Relaxed surfaces of HgZn2 (Cmcm)

Miller indices refer to the conventional cell with roughly a = 8.1 Å, b = 4.7 Å, c = 5.4 Å. A slab's termination, or an adsorbate's site, needn't be the most stable one. Unless it was free, the lattice is the bulk crystal's, which may come from another functional.

A (001) slab (6 Hg and 12 Zn atoms), relaxed in r2SCAN+rVV10:
18
Lattice="4.6581 0 0 -2.32 4.0393 0 0 0 28.0786" pbc="T T F"
Hg 0.789 1.363 6.891
Zn 3.116 0.001 7.206
Zn -1.551 2.702 7.206
Zn 3.875 1.33 9.636
Zn -0.777 4.022 9.636
Hg 1.546 2.671 9.955
Zn 3.058 2.55 12.418
Zn 0.688 3.922 12.418
Hg 0.684 1.181 12.807
Hg 1.654 2.858 15.272
Zn 1.65 0.117 15.66
Zn -0.72 1.489 15.66
Hg 0.792 1.368 18.124
Zn 3.115 0.017 18.443
Zn -1.537 2.709 18.443
Zn 3.889 1.337 20.872
Zn -0.778 4.038 20.872
Hg 1.549 2.677 21.187

A (111) slab (10 Hg and 20 Zn atoms), relaxed in r2SCAN+rVV10 with the first 10 atoms held:
30
Lattice="4.6581 0 0 2.32 6.8848 0 0 0 29.8253" pbc="T T F"
Zn 1.621 3.122 12.514
Zn 5.416 6.254 12.942
Zn 3.937 2.327 13.612
Zn 3.074 5.459 14.04
Hg 1.627 1.531 14.711
Hg 5.405 4.681 15.115
Zn 3.959 0.752 15.785
Zn 3.096 3.885 16.213
Zn 3.937 6.842 16.883
Zn 5.412 3.089 17.311
Hg 0.633 0.001 7.616
Hg 5.168 2.996 7.69
Zn 2.954 1.463 8.061
Zn 5.277 5.662 8.223
Zn 2.896 4.207 8.262
Zn 1.545 2.155 10.115
Zn 3.149 0.285 10.41
Zn 6.266 4.811 10.496
Hg 3.938 3.507 11.054
Hg 0.787 0.135 11.793
Hg 6.246 6.076 18.032
Hg 3.094 2.704 18.771
Zn 0.766 1.4 19.329
Zn 3.883 5.926 19.415
Zn 5.488 4.056 19.711
Zn 1.756 0.549 21.602
Zn 4.137 2.004 21.563
Zn 4.079 4.748 21.764
Hg 1.864 3.216 22.135
Hg 6.4 6.21 22.209
